Relaxed structures: Fm-3m TiN(100) on R3m GeTe(11-20)

6 cells of TiN(100) on 2 of GeTe(11-20), with [011] along [2-201]; the film is strained by +1.4% and −4.8% in the plane and +0.8% along its normal. The learned potential PET-MAD placed the film on the substrate, for up to three pairs of terminations. DFT then relaxed up to 6 Å on each side of the interface, with the rest of the substrate held and the rest of the film rigid, and the same atoms of each slab alone.

The interface (22 Ge, 36 N, 22 Te and 36 Ti atoms), relaxed in r2SCAN+rVV10:
116
Lattice="0.281 6.0019 0 -8.639 0 0 0 0 48" pbc="T T F"
Te -4.534 2.761 6.783
Te -0.215 2.761 6.783
Ge -4.619 0.068 7.053
Ge -0.3 0.068 7.053
Ge -6.559 2.937 8.664
Ge -2.24 2.937 8.664
Te -6.555 5.783 8.857
Te -2.236 5.783 8.857
Te -4.497 2.795 11.05
Te -0.178 2.795 11.05
Ge -4.406 0.078 11.129
Ge -0.087 0.078 11.129
Ge -6.358 2.988 13.113
Ge -2.038 2.988 13.113
Te -6.506 5.795 13.113
Te -2.186 5.795 13.113
Te -4.487 2.794 15.202
Te -0.167 2.794 15.202
Ge -4.057 5.989 15.202
Ge 0.262 5.989 15.202
Ge -6.358 2.988 17.29
Ge -2.038 2.988 17.29
Te -6.506 5.795 17.29
Te -2.186 5.795 17.29
Te -4.487 2.794 19.378
Te -0.167 2.794 19.378
Ge -4.057 5.989 19.378
Ge 0.262 5.989 19.378
Ge -6.358 2.988 21.467
Ge -2.038 2.988 21.467
Te -6.506 5.795 21.467
Te -2.186 5.795 21.467
Ge -0.124 0.02 23.44
Te -4.484 2.761 23.533
Te -0.198 2.764 23.55
Ge -4.06 5.983 23.565
Ge -6.545 2.909 25.677
Ge -2.195 2.922 25.661
Te -6.543 5.722 25.72
Te -2.226 5.742 25.764
Ge -4.692 0.006 27.519
Te -4.599 2.684 27.617
Te -0.136 2.709 27.593
Ge -0.017 0.02 27.724
N -6.51 4.24 30.439
N -6.647 1.247 30.453
N -3.758 1.234 30.486
N -0.907 1.229 30.499
Ti -8.038 2.742 30.507
Ti -5.146 2.738 30.502
N -3.617 4.243 30.479
N -0.76 4.249 30.503
Ti -7.868 5.741 30.484
Ti -4.989 5.736 30.512
Ti -2.264 2.737 30.582
Ti -2.118 5.737 30.598
Ti -6.655 1.238 32.597
Ti -3.79 1.24 32.621
Ti -0.879 1.233 32.626
N -8.018 2.738 32.57
N -5.149 2.738 32.576
N -2.263 2.738 32.583
Ti -6.515 4.236 32.598
Ti -3.646 4.234 32.622
Ti -0.734 4.243 32.631
N -7.876 5.74 32.567
N -5.006 5.739 32.56
N -2.124 5.739 32.582
N -6.654 1.238 34.745
Ti -8.026 2.737 34.692
Ti -5.143 2.739 34.691
Ti -2.263 2.739 34.694
N -6.513 4.239 34.746
Ti -7.881 5.738 34.704
Ti -5.003 5.74 34.693
Ti -2.123 5.74 34.698
N -3.774 1.239 34.753
N -0.893 1.238 34.755
N -3.635 4.238 34.752
N -0.754 4.238 34.755
N -8.022 2.738 36.837
N -5.143 2.738 36.837
N -2.263 2.738 36.837
N -7.882 5.739 36.837
N -5.002 5.739 36.837
N -2.123 5.739 36.837
Ti -6.654 1.239 36.869
Ti -3.774 1.239 36.869
Ti -0.895 1.239 36.869
Ti -6.513 4.24 36.869
Ti -3.634 4.24 36.869
Ti -0.754 4.24 36.869
N -6.654 1.237 38.98
N -3.774 1.237 38.98
N -0.894 1.237 38.98
Ti -8.025 2.737 38.958
Ti -5.146 2.737 38.958
Ti -2.266 2.737 38.958
N -6.513 4.238 38.98
N -3.633 4.238 38.98
N -0.754 4.238 38.98
Ti -7.885 5.738 38.958
Ti -5.005 5.738 38.958
Ti -2.126 5.738 38.958
Ti -6.654 1.236 40.978
Ti -3.774 1.236 40.978
Ti -0.895 1.236 40.978
Ti -6.514 4.237 40.978
Ti -3.634 4.237 40.978
Ti -0.754 4.237 40.978
N -8.022 2.739 41.183
N -5.142 2.739 41.183
N -2.263 2.739 41.183
N -7.881 5.74 41.183
N -5.002 5.74 41.183
N -2.122 5.74 41.183

The strained slab of Fm-3m TiN(100) alone (36 N and 36 Ti atoms), relaxed in r2SCAN+rVV10:
72
Lattice="0.281 6.0019 0 -8.639 0 0 0 0 24" pbc="T T F"
N -6.671 1.231 6.622
N -3.791 1.231 6.623
N -0.912 1.231 6.623
N -6.53 4.232 6.623
N -3.651 4.232 6.622
N -0.771 4.232 6.623
Ti -8.04 2.732 6.813
Ti -5.161 2.731 6.812
Ti -2.281 2.731 6.812
Ti -7.9 5.732 6.813
Ti -5.021 5.732 6.813
Ti -2.141 5.732 6.813
Ti -6.671 1.231 8.844
Ti -3.791 1.231 8.844
Ti -0.912 1.231 8.844
N -8.04 2.732 8.796
N -5.161 2.732 8.796
N -2.281 2.732 8.796
Ti -6.53 4.232 8.844
Ti -3.651 4.232 8.844
Ti -0.771 4.232 8.844
N -7.9 5.733 8.796
N -5.02 5.733 8.796
N -2.141 5.733 8.796
Ti -8.04 2.732 10.894
Ti -5.161 2.732 10.894
Ti -2.281 2.732 10.894
Ti -7.9 5.733 10.894
Ti -5.02 5.732 10.894
Ti -2.141 5.732 10.894
N -6.671 1.231 10.968
N -3.791 1.231 10.969
N -0.912 1.231 10.969
N -6.53 4.232 10.968
N -3.651 4.232 10.969
N -0.771 4.232 10.969
Ti -6.671 1.232 13.082
Ti -3.792 1.232 13.082
Ti -0.912 1.232 13.082
N -8.04 2.732 13.05
N -5.16 2.732 13.05
N -2.28 2.732 13.05
Ti -6.531 4.233 13.082
Ti -3.651 4.233 13.082
Ti -0.771 4.233 13.082
N -7.899 5.732 13.05
N -5.019 5.732 13.05
N -2.14 5.732 13.05
N -6.671 1.23 15.194
N -3.791 1.23 15.194
N -0.911 1.23 15.194
Ti -8.043 2.73 15.171
Ti -5.163 2.73 15.171
Ti -2.283 2.73 15.171
N -6.53 4.231 15.194
N -3.651 4.231 15.194
N -0.771 4.231 15.194
Ti -7.902 5.731 15.171
Ti -5.022 5.731 15.171
Ti -2.143 5.731 15.171
Ti -6.671 1.229 17.192
Ti -3.792 1.229 17.192
Ti -0.912 1.229 17.192
Ti -6.531 4.23 17.192
Ti -3.651 4.23 17.192
Ti -0.771 4.23 17.192
N -8.039 2.732 17.396
N -5.159 2.732 17.396
N -2.28 2.732 17.396
N -7.899 5.733 17.396
N -5.019 5.733 17.396
N -2.139 5.733 17.396
